Relaxed structures: amorphous SiO2/HfO2 with an oxide layer of 75% Na and 25% Zr

Each slab has the added oxide between SiO2 below and HfO2 above. Learned potentials melted, quenched and relaxed it. DFT then relaxed only its middle, for up to 12 steps.

A slab (Hf24Na6O103Si24Zr2), relaxed in r2SCAN:
159
Lattice="10.5 0 0 0 10.5 0 0 0 28" pbc="T T F"
O 4.412 6.795 5.005
O 7.144 5.593 5.106
O 6.762 8.245 5.144
O 9.366 8.758 5.153
O 7.743 0.365 5.339
O 1.712 7.989 5.335
O 1.966 5.513 5.541
Si 6.051 6.814 5.52
O 9.973 4.476 5.587
Si 2.872 6.86 5.725
Si 7.913 9.271 5.733
O 7.751 3.126 5.884
Si 8.308 4.665 5.91
O 5.55 1.588 6.014
Si 0.274 8.526 5.973
Si 7.18 1.645 6.214
Si 0.908 4.649 6.447
O 0.64 10.018 6.464
O 3.124 0.401 6.565
O 1.903 3.441 6.97
Si 4.538 0.977 7.132
O 5.881 6.712 7.132
O 10.245 7.582 7.173
O 8.402 5.485 7.307
O 3.268 7.054 7.303
Si 1.796 0.036 7.435
O 7.734 9.245 7.382
O 4.245 4.676 7.507
O 7.498 1.3 7.792
O 0.429 5.288 7.879
Si 4.544 6.226 7.89
Si 3.195 3.532 7.982
Si 9.655 6.299 7.957
O 5.365 10.351 7.983
O 4.045 2.17 8.09
O 1.057 1.199 8.33
Si 6.973 10.341 8.341
O 2.264 9.379 8.481
O 4.753 6.551 9.45
O 9.204 6.685 9.425
O 2.727 3.858 9.476
O 7.165 10.401 9.918
Si 0.712 0.97 9.961
Si 2.57 9.161 10.035
O 9.728 0.369 10.275
O 2.326 7.534 10.304
Si 3.977 7.292 10.649
O 4.141 8.975 10.559
O 0.864 2.395 10.696
O 1.771 10.41 10.691
Si 8.403 10.186 10.949
Si 2.206 3.401 10.952
Si 9.192 7.198 10.955
O 8.402 8.601 11.058
O 0.148 7.514 11.495
O 1.513 4.718 11.582
O 3.243 2.707 11.914
O 8.43 6.109 11.883
Na 9.831 3.952 12.042
O 3.921 6.456 11.981
Zr 1.696 6.581 12.334
O 8.014 0.319 12.386
Na 4.467 0.922 12.54
Na 4.307 4.497 13.392
O 2.337 8.382 13.357
O 8.696 2.572 13.596
O 0.156 5.872 13.583
Si 8.002 1.123 13.802
Na 2.029 1.797 13.891
Zr 8.683 6.468 13.868
O 9.111 8.324 14.269
O 2.55 6.067 14.398
O 6.514 1.125 14.452
O 4.01 1.734 14.666
O 6.95 6.156 14.734
Si 2.459 7.695 14.786
O 5.936 3.644 14.932
O 8.98 0.571 15.022
O 0.907 3.436 15.011
Si 5.399 2.143 15.265
O 9.169 4.865 15.341
Hf 0.809 5.326 15.443
O 1.132 0.229 15.465
Hf 9.586 2.705 15.496
O 0.969 7.652 15.551
Hf 10.115 9.354 15.615
Na 5.45 7.527 15.674
O 3.334 8.054 16.071
Hf 7.084 4.762 16.185
O 8.121 2.992 16.773
O 5.493 2.009 16.913
O 5.416 5.527 17.018
Na 7.284 0.557 17.112
O 2.316 5.185 17.133
O 0.119 2.061 17.18
O 8.776 8.964 17.162
Hf 1.775 0.713 17.318
O 0.119 6.147 17.288
O 6.298 8.897 17.412
O 7.864 6.409 17.515
O 0.809 9.296 17.483
Hf 1.84 7.431 17.63
O 2.821 2.494 17.793
Si 7.523 7.938 18.027
O 3.424 10.308 18.009
Si 2.299 3.994 18.255
O 3.6 7.456 18.698
Hf 4.861 2.426 18.769
Hf 4.91 5.816 18.849
Hf 4.847 9.287 18.825
O 8.71 0.671 18.928
Hf 9.664 2.436 18.906
Hf 9.534 6.012 18.918
Hf 9.876 9.562 18.944
O 8.837 4.208 19.102
O 0.956 3.935 19.182
O 3.569 4.287 19.215
O 0.834 0.64 19.273
O 5.741 0.617 19.317
O 6.027 3.986 19.28
O 6.175 7.483 19.31
O 8.609 7.906 19.32
O 0.765 7.533 19.351
O 4.905 2.343 20.986
O 10.159 2.341 20.962
O 4.904 5.842 20.985
O 10.158 5.84 20.962
O 4.904 9.341 20.986
O 10.157 9.341 20.962
O 2.187 2.334 21.171
O 7.432 2.344 21.17
O 2.186 5.836 21.169
O 7.431 5.841 21.17
O 2.187 9.337 21.172
O 7.429 9.342 21.172
Hf 1.073 0.586 21.45
Hf 1.072 4.086 21.447
Hf 1.072 7.587 21.447
Hf 6.317 0.593 21.467
Hf 6.317 4.091 21.468
Hf 6.317 7.59 21.467
Hf 8.909 2.341 22.55
Hf 8.909 5.84 22.549
Hf 8.908 9.34 22.55
Hf 3.652 2.335 22.569
Hf 3.651 5.836 22.567
Hf 3.652 9.335 22.569
O 4.947 0.59 22.942
O 10.2 0.591 22.918
O 4.948 4.089 22.943
O 10.203 4.088 22.918
O 4.948 7.587 22.942
O 10.201 7.591 22.916
O 2.504 0.585 22.99
O 7.761 0.594 22.985
O 2.505 4.086 22.985
O 7.763 4.093 22.986
O 2.504 7.585 22.985
O 7.762 7.59 22.984

A slab (Hf24Na6O103Si24Zr2), relaxed in r2SCAN:
159
Lattice="10.5 0 0 0 10.5 0 0 0 28" pbc="T T F"
O 4.008 6.889 5.096
O 0.987 2.714 5.234
O 1.86 5.415 5.222
O 1.375 8.033 5.279
O 0.278 0.039 5.426
O 5.607 4.732 5.466
O 6.736 7.254 5.48
O 9.162 8.438 5.634
Si 2.464 6.873 5.692
O 5.872 1.86 5.817
Si 5.41 6.345 5.79
Si 0.933 4.253 5.855
Si 0.179 8.973 5.933
O 9.908 4.815 5.961
Si 1.073 1.298 6.085
O 6.916 9.828 6.079
O 2.594 0.757 6.306
Si 6.163 3.413 6.283
O 7.766 3.491 6.302
Si 7.649 8.38 6.271
Si 6.219 0.589 6.814
Si 8.824 4.387 7.101
O 2.664 7.051 7.312
O 1.383 4.031 7.385
O 5.21 6.527 7.388
O 4.829 0.07 7.51
O 0.377 8.959 7.531
O 0.527 1.597 7.615
Si 3.307 0.58 7.761
O 5.564 3.476 7.784
O 8.032 5.595 7.781
O 7.292 1.156 7.926
O 7.77 8.082 7.882
Si 3.836 6.4 8.239
O 9.531 3.603 8.341
O 3.392 2.081 8.384
Si 0.557 3.048 8.364
O 3.46 4.846 8.362
Si 4.21 3.451 8.647
O 2.446 10.055 8.724
Si 8.108 6.814 8.81
Si 1.107 9.176 8.946
O 1.555 7.696 9.442
Si 6.651 1.511 9.46
O 9.56 6.784 9.526
O 4.291 7.055 9.657
O 5.441 2.601 9.822
O 0.967 2.838 9.885
O 7.02 6.76 9.975
O 6.18 0.062 10.188
O 0.232 9.712 10.204
O 1.19 5.332 10.312
Si 0.518 6.771 10.266
O 3.35 3.624 10.52
Si 5.54 6.668 10.689
O 7.666 1.814 10.757
Si 1.79 3.901 10.804
Na 4.075 9.375 10.787
O 5.387 5.218 11.297
Si 6.727 0.688 11.652
O 0.314 7.517 11.686
Si 0.747 9.158 11.725
O 5.595 7.813 11.812
Na 8.172 7.855 11.926
O 2.233 9.532 11.994
Zr 5.023 3.357 12.091
Na 9.175 2.957 12.302
O 1.272 3.725 12.32
O 5.462 1.32 12.374
O 7.731 10.278 12.498
O 10.156 9.599 12.825
O 6.57 3.671 13.249
O 3.615 3.789 13.459
Si 8.972 10.354 13.604
O 7.652 6.502 13.706
Si 2.03 4.072 13.763
Zr 5.536 7.222 13.837
O 9.397 1.324 13.998
O 3.634 7.312 13.984
Na 3.148 9.619 14.051
O 1.655 5.513 14.335
O 9.224 3.899 14.425
O 5.93 9.014 14.525
Hf 7.459 4.778 14.616
Na 9.944 7.327 14.681
O 1.566 2.857 14.764
O 8.529 9.32 14.771
O 5.626 5.709 15.266
O 1.5 8.511 15.33
Hf 10.272 2.555 15.46
Si 7.08 9.399 15.592
Hf 2.636 6.829 15.678
O 6.953 0.392 16.099
Na 3.76 3.211 16.052
O 4.397 7.606 16.62
O 10.41 0.841 16.707
O 7.482 4.796 16.703
O 2.619 5.125 16.842
O 7.093 8.201 16.753
O 4.493 1.169 16.854
O 10.281 4.055 16.881
O 9.771 8.002 16.977
Hf 0.878 9.177 17.119
Hf 6.132 6.399 17.207
O 1.991 7.543 17.701
Hf 6.252 0.981 17.921
O 7.866 2.373 18.016
O 2.216 2.689 18.089
O 2.481 9.965 18.135
Hf 1.352 4.453 18.156
Hf 8.775 4.494 18.342
Hf 9.359 1.069 18.448
Hf 3.749 8.232 18.43
Hf 3.408 1.233 18.489
Hf 8.559 8.264 18.457
O 7.79 10.161 18.498
O 7.735 6.38 18.575
O 4.987 6.518 18.843
O 10.378 5.762 18.862
O 10.258 9.673 18.909
O 5.033 9.866 18.863
O 5.133 2.38 18.956
O 10.224 2.855 19
O 9.025 0.981 20.544
O 9.028 4.482 20.541
O 9.024 7.991 20.541
O 3.774 0.977 20.556
O 3.774 4.476 20.556
O 3.77 7.984 20.556
O 1.056 0.982 20.747
O 6.302 0.979 20.75
O 1.056 4.479 20.743
O 6.302 4.482 20.742
O 1.053 7.983 20.749
O 6.3 7.982 20.743
Hf 5.189 2.729 21.036
Hf 10.441 2.729 21.026
Hf 5.188 6.231 21.036
Hf 10.443 6.231 21.025
Hf 5.186 9.73 21.039
Hf 10.44 9.733 21.029
Hf 2.526 0.978 22.142
Hf 7.78 0.979 22.132
Hf 2.525 4.476 22.14
Hf 7.778 4.482 22.126
Hf 2.524 7.98 22.142
Hf 7.777 7.982 22.128
O 3.822 2.726 22.512
O 9.073 2.732 22.497
O 3.823 6.229 22.512
O 9.075 6.234 22.494
O 3.822 9.729 22.517
O 9.073 9.733 22.505
O 1.378 2.731 22.563
O 6.633 2.734 22.557
O 1.38 6.228 22.558
O 6.634 6.232 22.556
O 1.378 9.731 22.563
O 6.632 9.728 22.561

A slab (Hf24Na6O103Si24Zr2), relaxed in r2SCAN:
159
Lattice="10.5 0 0 0 10.5 0 0 0 29" pbc="T T F"
O 7.545 0.778 5.484
O 10.329 0.141 5.6
O 1.851 8.677 5.712
O 4.796 1.503 5.828
O 2.401 5.958 5.93
O 2.276 0.732 5.978
O 6.737 3.185 5.996
Si 8.825 0.057 6.213
Si 6.364 1.635 6.241
O 4.416 7.71 6.213
O 8.548 8.969 6.208
Si 1.202 10.078 6.306
O 6.147 5.694 6.408
Si 2.773 7.508 6.365
O 2.776 3.269 6.488
Si 3.366 1.736 6.595
O 0.393 4.509 6.944
Si 2.027 4.667 6.898
Si 6.69 4.343 7.109
O 9.346 6.672 7.149
Si 5.548 6.995 7.17
Si 8.456 7.984 7.473
O 8.913 0.657 7.745
O 8.212 4.478 7.651
O 6.854 7.806 7.682
O 6.475 1.238 7.824
Si 9.656 5.201 7.76
O 0.888 9.844 7.896
O 2.497 7.604 7.965
O 3.584 1.217 8.111
Na 10.344 2.511 8.232
O 5.593 3.934 8.251
O 2.55 5.073 8.386
O 4.798 6.534 8.53
Si 7.773 1.135 8.807
O 9.142 8.653 8.778
Si 3.217 6.475 8.876
Si 0.05 9.358 9.198
O 10.115 5.268 9.307
O 8.428 2.474 9.396
Si 3.811 1.273 9.74
O 7.564 0.042 9.926
O 10.375 0.371 9.905
Si 5.318 3.815 9.894
O 3.967 2.883 10.045
O 4.87 0.237 10.314
O 0.749 2.86 10.348
O 0.58 8.482 10.431
O 2.428 0.744 10.457
Si 0.983 1.355 10.458
O 3.184 6.589 10.47
O 5.311 5.254 10.574
O 6.344 2.867 10.699
Si 7.939 2.873 10.934
Si 9.622 5.415 10.919
O 5.199 8.193 10.873
O 9.048 6.933 11.025
O 8.399 4.361 11.171
Si 4.693 6.675 11.225
Si 7.915 0.025 11.53
Na 2.24 4.417 11.514
Si 5.084 9.676 11.616
Si 9.985 8.117 11.697
O 9.095 9.498 11.843
O 8.332 1.598 11.863
O 0.224 5.101 11.982
O 6.561 10.066 12.235
O 4.015 9.872 12.745
O 4.957 6.446 12.755
O 2.481 6.042 13.083
O 0.088 7.681 13.059
Zr 0.636 5.844 13.993
Si 3.81 6.278 13.951
O 1.308 4.01 14.733
O 4.131 4.939 14.764
O 3.921 7.679 14.755
O 1.748 9.751 14.814
Hf 3.683 10.118 14.814
O 3.953 1.596 14.915
O 9.605 5.293 15.217
Na 7.659 9.421 15.301
Zr 3.196 3.316 15.611
O 1.495 6.839 15.593
O 5.424 9.553 15.686
O 9.472 8.149 15.818
O 6.742 6.857 16.004
O 9.214 1.974 16.06
Hf 0.742 8.854 16.241
Hf 10.334 3.544 16.3
Hf 5.074 7.733 16.478
O 1.685 2.332 16.588
Hf 8.541 6.508 16.644
Na 5.957 1.315 16.875
Si 1.945 6.435 17.135
O 3.212 9.976 17.14
O 4.116 3.688 17.327
O 3.541 6.541 17.276
O 8.585 4.61 17.404
O 7.703 10.14 17.438
O 0.355 10.444 17.434
O 1.165 5.024 17.499
Hf 9.061 1.042 17.91
O 1.238 7.687 17.881
Hf 2.02 0.928 18.036
O 10.344 2.659 18.342
O 5.449 8.29 18.393
O 8.415 7.362 18.462
O 4.391 1.351 18.578
O 7.563 2.238 18.603
Hf 7.624 9.086 19.137
Hf 4.344 9.906 19.091
Hf 4.15 3.282 19.246
Hf 7.837 4.032 19.201
O 2.268 2.474 19.377
Hf 0.932 4.019 19.363
Na 4.397 6.478 19.367
O 5.941 4.622 19.621
O 9.212 10.241 19.627
Na 0.038 7.766 19.677
O 2.502 10.242 19.737
O 2.722 4.932 19.779
O 9.624 4.892 19.846
O 6.137 10.282 19.863
O 0.793 3.665 21.425
O 4.295 3.665 21.423
O 7.797 3.667 21.421
O 0.787 8.916 21.418
O 4.296 8.915 21.418
O 7.806 8.917 21.418
O 0.794 0.944 21.612
O 4.295 0.94 21.614
O 7.797 0.943 21.609
O 0.792 6.191 21.614
O 4.293 6.19 21.615
O 7.794 6.193 21.61
Hf 2.541 5.076 21.908
Hf 6.045 5.077 21.905
Hf 9.542 5.074 21.905
Hf 2.542 10.329 21.901
Hf 6.047 10.328 21.899
Hf 9.545 10.324 21.903
Hf 0.794 2.409 23.007
Hf 4.295 2.412 23.005
Hf 7.797 2.41 23.003
Hf 0.791 7.663 23.002
Hf 4.294 7.662 23.001
Hf 7.796 7.662 23.001
O 2.544 1.264 23.429
O 6.046 1.263 23.428
O 9.544 1.259 23.43
O 2.544 3.705 23.381
O 6.046 3.704 23.376
O 9.54 3.702 23.379
O 2.543 6.516 23.43
O 6.045 6.515 23.428
O 9.541 6.511 23.43
O 2.54 8.956 23.369
O 6.047 8.955 23.369
O 9.545 8.954 23.381

A slab (Hf24Na6O103Si24Zr2), relaxed in r2SCAN:
159
Lattice="10.5 0 0 0 10.5 0 0 0 28" pbc="T T F"
O 3.939 5.173 5.107
O 6.318 6.711 5.084
O 1.421 1.264 5.338
O 8.316 8.392 5.263
O 9.181 1.003 5.404
O 1.202 4.577 5.403
O 3.978 0.631 5.539
O 0.269 9.429 5.539
O 8.992 4.563 5.601
O 10.44 6.802 5.611
O 5.67 9.144 5.571
O 6.534 1.057 5.763
Si 5.37 5.598 5.776
Si 6.825 8.054 5.846
Si 0.126 0.5 5.922
O 6.305 4.277 5.932
Si 2.709 4.539 5.995
Si 9.786 8.22 5.969
Si 10.389 5.257 6.083
Si 5.329 0.082 6.214
Si 2.78 1.459 6.207
O 3.137 3.019 6.292
Si 7.97 1.132 6.486
Si 7.769 4.099 6.591
O 8.038 2.604 7.121
O 4.993 6.322 7.177
O 2.613 5.385 7.379
O 0.086 0.824 7.534
O 7.034 8.044 7.475
O 9.595 8.329 7.585
O 8.042 10.459 7.598
O 2.591 0.856 7.708
O 10.423 5.112 7.718
O 5.168 0.045 7.836
O 7.86 4.992 7.941
Si 3.793 6.082 8.22
Si 8.206 8.943 8.163
Si 1.27 0.757 8.635
Si 9.235 4.966 8.81
O 3.009 7.416 8.775
Na 0.692 7.238 8.912
O 1.072 9.814 9.398
Si 5.024 10.224 9.45
O 9.261 6.311 9.637
O 4.435 5.797 9.664
Na 6.855 6.478 9.731
O 8.191 8.942 9.738
O 1.495 1.838 9.834
O 9.332 3.723 9.839
O 3.735 0.491 10.035
O 4.887 8.666 9.966
O 6.317 0.454 10.088
Si 3.766 7.439 10.353
Si 2.612 1.234 10.901
O 2.284 8.076 11.012
Si 1.244 9.314 10.974
O 7.77 2.392 11.234
Si 8.595 8.971 11.308
Si 8.665 3.733 11.35
Si 6.955 1.043 11.465
O 10.228 8.945 11.486
O 3.259 2.439 11.724
O 7.732 5.064 11.68
O 1.834 0.105 11.773
O 4.312 6.797 11.809
O 7.845 7.7 11.942
O 7.959 10.329 11.963
Na 1.479 4.016 12.136
O 5.702 1.467 12.404
O 9.751 3.722 12.509
O 4.986 4.103 12.563
Si 4.536 2.547 12.791
Si 7.747 6.294 12.781
Si 4.773 5.71 12.941
O 6.249 6.248 13.458
O 1.208 2.575 13.809
O 8.905 6.343 13.884
O 3.655 5.686 14.083
O 4.029 2.05 14.22
O 8.419 1.786 14.415
Hf 9.859 2.988 14.473
O 1.529 10.196 14.698
Na 9.594 10.423 14.827
Hf 2.229 1.579 15.152
O 1.294 6.716 15.39
Na 6.481 2.018 15.6
Hf 9.722 6.368 15.744
O 9.878 4.438 15.874
Na 5.867 7.558 15.922
Hf 1.647 8.649 15.874
Zr 2.993 5.377 15.978
O 0.247 1.855 16.153
O 3.553 8.474 16.239
O 2.82 3.393 16.289
O 10.027 8.723 16.413
O 7.922 6.48 16.59
O 4.805 5.712 16.691
O 2.867 0.736 16.951
O 8.086 2.484 17.531
O 5.213 2.315 17.557
O 5.656 9.547 17.624
Hf 10.009 2.384 17.92
O 2.508 5.864 17.943
O 10.262 6.331 17.87
O 1.642 8.943 17.984
Hf 3.679 9.513 18.001
Hf 3.299 2.399 18.129
Hf 10.25 9.152 18.37
O 1.311 3.305 18.482
Zr 8.088 5.938 18.457
O 9.939 0.548 18.734
Hf 4.773 5.885 18.653
O 6.615 4.566 18.817
O 6.465 7.142 18.78
Hf 6.622 2.477 18.851
Hf 0.941 5.221 18.958
O 9.431 4.246 19.183
O 3.993 7.778 19.222
O 8.775 8.002 19.199
Hf 6.677 9.175 19.199
O 3.759 0.681 19.27
O 3.924 4.089 19.268
O 7.207 0.573 19.356
O 0.067 2.392 20.846
O 5.318 2.393 20.848
O 0.068 5.901 20.844
O 5.318 5.898 20.848
O 0.07 9.399 20.845
O 5.318 9.399 20.848
O 2.79 2.402 21.041
O 8.04 2.403 21.041
O 2.791 5.901 21.042
O 8.039 5.902 21.04
O 2.79 9.401 21.041
O 8.042 9.4 21.041
Hf 3.906 0.651 21.331
Hf 9.156 0.652 21.329
Hf 3.905 4.152 21.334
Hf 9.154 4.153 21.331
Hf 3.906 7.653 21.331
Hf 9.156 7.652 21.329
Hf 1.32 2.399 22.43
Hf 6.57 2.399 22.432
Hf 1.319 5.901 22.43
Hf 6.571 5.901 22.432
Hf 1.32 9.4 22.43
Hf 6.572 9.4 22.431
O 0.027 0.651 22.802
O 5.278 0.652 22.804
O 0.027 4.153 22.8
O 5.277 4.151 22.805
O 0.026 7.653 22.802
O 5.277 7.655 22.804
O 2.467 0.651 22.855
O 7.719 0.65 22.854
O 2.468 4.151 22.858
O 7.718 4.152 22.858
O 7.719 7.649 22.856
O 2.468 7.651 22.855

A slab (Hf24Na6O103Si24Zr2), relaxed in r2SCAN:
159
Lattice="10.5 0 0 0 10.5 0 0 0 29" pbc="T T F"
O 1.486 5.811 5.447
O 1.448 0.438 5.741
O 2.027 2.975 5.703
O 0.643 8.482 5.803
O 9.312 0.175 6.122
O 3.98 1.221 6.118
O 10.128 4.132 6.2
Si 1.259 4.335 6.16
O 6.756 0.891 6.284
Si 2.407 1.551 6.436
Si 1.515 7.2 6.356
O 5.111 9.277 6.364
Si 0.287 9.986 6.363
O 3.102 7.544 6.57
Si 5.26 0.381 6.689
Si 8.188 0.898 7.096
Si 4.492 8.036 7.248
O 8.543 2.497 7.422
O 7.865 5.227 7.376
O 5.612 6.841 7.443
Si 9.067 4.085 7.455
O 1.867 4.511 7.663
O 0.76 6.857 7.762
O 0.387 9.993 7.986
O 2.063 1.444 8.067
Si 6.961 6.324 8.242
O 5.217 0.581 8.289
O 8.077 10.421 8.441
Si 0.943 5.465 8.583
O 10.018 4.666 8.706
O 7.754 7.709 8.675
O 4.125 8.691 8.704
Si 0.948 0.635 8.987
Si 7.77 9.141 9.406
Si 4.861 9.972 9.398
O 10.224 1.621 9.541
O 6.627 5.564 9.582
O 1.511 5.888 10.034
O 6.283 9.442 10.023
O 1.463 10.475 10.331
O 8.877 8.991 10.604
O 3.919 10.417 10.554
Na 5.064 4.702 10.71
Na 8.514 5.405 10.772
Si 9.468 1.753 10.994
O 7.803 1.687 11.114
O 2.34 8.249 11.259
Si 2.594 9.841 11.268
Si 1.964 6.664 11.417
O 9.962 3.127 11.73
O 9.917 0.512 11.903
O 3.318 5.907 11.859
Si 9.118 9.613 12.106
O 5.427 0.962 12.358
Si 7.032 0.975 12.425
O 0.775 6.531 12.482
O 7.57 9.942 12.569
O 2.825 0.022 12.714
O 8.553 6.479 12.737
Na 6.594 7.599 12.712
O 5.741 5.406 12.768
O 1.692 3.252 13.217
Si 4.3 5.87 13.226
Si 0.085 3.28 13.258
O 9.897 8.911 13.285
Si 4.178 0.656 13.413
Si 9.951 6.341 13.449
O 7.477 1.764 13.767
O 10.061 4.695 13.846
O 4.331 7.382 13.835
O 3.911 2.143 14.015
Na 7.388 4.559 14.077
O 10.061 2.089 14.21
O 3.607 4.768 14.182
Si 2.87 3.352 14.362
O 4.619 10.193 14.604
O 10.143 7.009 14.937
Si 8.657 1.707 14.955
Zr 10.293 9.009 15.334
O 1.688 9.434 15.271
Zr 3.49 8.465 15.369
O 8.799 0.178 15.549
Na 5.435 1.516 15.814
O 8.162 2.977 15.811
O 2.336 3.256 15.845
Na 0.677 5.156 15.807
O 2.676 6.828 15.986
O 9.6 8.688 17.332
O 4.242 8.815 17.32
O 6.811 1.44 17.555
O 4.078 1.482 17.644
O 9.328 5.049 17.619
O 6.823 5.051 17.555
O 7.009 8.455 17.558
O 1.563 1.402 17.684
O 4.032 4.925 17.716
O 1.536 4.962 17.734
O 9.302 1.53 17.784
O 1.759 8.528 17.843
Hf 2.712 3.204 17.9
Hf 8.041 3.261 17.869
Hf 8.064 10.307 17.895
Hf 2.69 6.6 17.978
Hf 7.961 6.683 18.006
Hf 2.724 10.309 18.121
Hf 5.406 4.962 19.135
Hf 5.46 8.521 19.075
Hf 0.181 1.513 19.204
Hf 5.436 1.508 19.152
Hf 0.128 4.97 19.194
Hf 0.217 8.516 19.183
O 6.548 3.242 19.308
O 6.563 10.227 19.343
O 1.286 3.226 19.415
O 6.534 6.751 19.406
O 1.222 6.723 19.458
O 4.043 6.877 19.522
O 4.026 3.204 19.614
O 9.243 3.313 19.61
O 9.217 6.854 19.564
O 4.045 10.205 19.625
O 9.24 10.154 19.565
O 1.29 10.265 19.573
O 5.152 1.506 21.288
O 10.399 1.516 21.276
O 5.156 5.009 21.285
O 10.401 5.013 21.279
O 5.157 8.501 21.291
O 10.404 8.51 21.28
O 2.626 1.501 21.472
O 7.872 1.516 21.48
O 2.626 5.001 21.474
O 7.874 5.018 21.485
O 2.63 8.5 21.479
O 7.874 8.513 21.483
Hf 3.742 3.253 21.765
Hf 8.988 3.265 21.765
Hf 3.744 6.749 21.769
Hf 8.989 6.765 21.769
Hf 3.742 10.252 21.77
Hf 8.987 10.265 21.763
Hf 1.152 1.504 22.86
Hf 6.404 1.511 22.873
Hf 1.153 5.001 22.863
Hf 6.403 5.011 22.875
Hf 1.154 8.502 22.864
Hf 6.405 8.508 22.878
O 5.109 3.261 23.242
O 10.36 3.261 23.236
O 10.358 6.759 23.242
O 5.106 10.258 23.249
O 10.356 10.265 23.234
O 2.301 3.25 23.287
O 7.552 3.262 23.295
O 2.299 6.748 23.288
O 5.106 6.753 23.251
O 7.551 6.765 23.301
O 2.297 10.251 23.287
O 7.549 10.262 23.293

A slab (Hf24Na6O103Si24Zr2), relaxed in r2SCAN:
159
Lattice="10.5 0 0 0 10.5 0 0 0 28" pbc="T T F"
O 3.78 10.468 5.107
O 1.109 0.936 5.186
O 9.047 0.356 5.397
O 6.567 9.819 5.366
O 8.426 7.992 5.524
Si 2.573 0.771 5.867
Si 8.095 9.594 5.898
Si 10.237 1.318 6.021
O 10.096 2.97 6.031
O 6.473 6.124 6.023
Si 5.128 10.182 6.031
O 3.135 2.263 6.205
O 8.878 5.301 6.27
Si 7.968 6.648 6.38
O 5.051 3.951 6.551
O 5.435 1.147 6.713
O 4.681 8.892 6.916
Si 4.541 2.48 7.001
Si 9.962 4.317 6.993
Si 5.628 5.337 7.174
O 0.673 5.413 7.273
O 2.347 10.496 7.302
O 8.275 9.634 7.511
O 10.433 0.871 7.576
O 2.32 7.533 7.691
O 4.578 6.407 7.781
O 7.896 7.128 7.949
Si 3.906 7.888 7.93
Si 0.96 6.769 8.167
O 10.276 7.886 8.154
Si 1.273 0.52 8.407
O 9.624 3.639 8.44
O 6.603 4.826 8.372
Si 8.754 8.41 8.463
O 4.354 2.448 8.608
O 1.804 1.893 9.067
O 4.055 8.561 9.396
O 1.03 9.899 9.54
Si 3.15 2.522 9.715
O 1.183 6.325 9.702
O 8.403 8.94 9.915
Si 6.853 5.021 9.968
Si 9.676 3.753 10.066
O 2.907 4.029 10.177
O 8.375 4.688 10.369
O 6.537 6.505 10.582
O 9.469 2.237 10.652
O 5.823 3.999 10.717
O 0.483 4.306 10.782
Si 1.925 5.243 10.773
Si 3.641 7.929 10.839
Na 5.613 0.125 10.861
O 3.548 1.49 10.94
O 3.296 6.398 10.859
Si 1.057 9.622 11.135
O 2.45 8.871 11.509
Si 8.772 9.115 11.476
O 10.327 8.648 11.625
O 4.989 8.292 11.735
O 8.667 0.165 11.925
O 0.766 0.55 11.86
Si 9.819 1.357 11.965
Si 6.333 7.329 11.968
O 7.604 8.325 12.229
Si 5.774 3.681 12.296
O 2.009 5.177 12.5
Si 3.762 1.557 12.59
O 5.331 2.128 12.583
O 7.233 3.828 12.891
O 4.599 4.485 13.109
O 2.757 2.7 13.211
O 9.783 2.178 13.33
O 6.115 6.515 13.297
O 3.829 0.237 13.415
Si 3.01 4.325 13.438
Na 3.446 8.663 13.664
Zr 8.377 3.293 14.422
Na 0.961 2.764 14.818
O 2.726 4.626 14.993
Na 0.704 6.105 15.025
Na 5.496 2.863 15.107
Na 5.952 9.908 15.102
O 9.708 4.492 15.231
Zr 6.111 6.598 15.318
O 7.458 8.012 15.342
O 7.591 1.752 15.456
O 7.094 4.579 15.533
O 4.442 7.932 15.499
O 1.809 2.787 16.919
O 4.79 5.84 16.898
O 2.132 6.538 16.916
O 9.815 6.613 16.944
O 1.964 9.972 16.908
O 4.376 2.849 16.992
Hf 8.617 4.891 17.04
O 7.132 9.947 17.038
O 9.661 9.948 16.961
Hf 3.065 4.649 17.111
Hf 3.231 8.319 17.146
O 4.454 10.16 17.051
Hf 8.383 1.062 17.222
O 9.393 2.88 17.152
O 7.285 6.458 17.207
Hf 8.29 8.263 17.256
Hf 3.031 1.175 17.472
O 6.832 1.38 18.517
Hf 0.413 2.932 18.525
O 6.928 4.425 18.457
Hf 0.607 6.518 18.518
Hf 0.492 9.899 18.523
Hf 5.777 9.966 18.546
Hf 5.605 2.983 18.623
O 1.62 4.676 18.573
Hf 5.813 6.298 18.59
O 1.676 8.24 18.731
O 4.372 8.092 18.812
O 6.856 8.209 18.785
O 1.598 1.168 18.863
O 9.638 4.764 18.922
O 9.586 1.127 18.995
O 4.307 4.664 19.03
O 9.622 8.214 18.986
O 4.31 1.199 19.072
O 0.23 2.931 20.658
O 5.483 2.932 20.663
O 0.234 6.427 20.656
O 5.483 6.433 20.664
O 0.232 9.928 20.658
O 5.486 9.928 20.662
O 2.958 2.934 20.86
O 8.204 2.932 20.851
O 2.956 6.435 20.858
O 8.206 6.435 20.851
O 2.955 9.936 20.86
O 8.207 9.932 20.852
Hf 9.321 1.184 21.139
Hf 4.072 4.686 21.148
Hf 9.32 4.683 21.137
Hf 4.07 8.186 21.15
Hf 9.322 8.183 21.139
Hf 4.072 1.184 21.151
Hf 1.484 2.933 22.244
Hf 6.737 2.931 22.245
Hf 1.484 6.431 22.244
Hf 6.739 6.433 22.245
Hf 1.482 9.932 22.245
Hf 6.74 9.93 22.245
O 0.192 1.183 22.613
O 5.446 1.182 22.62
O 0.191 4.684 22.612
O 5.444 4.685 22.621
O 0.19 8.183 22.613
O 5.444 8.188 22.62
O 2.631 1.184 22.675
O 7.887 1.182 22.667
O 2.632 4.683 22.672
O 7.885 4.683 22.664
O 2.63 8.183 22.673
O 7.887 8.181 22.668
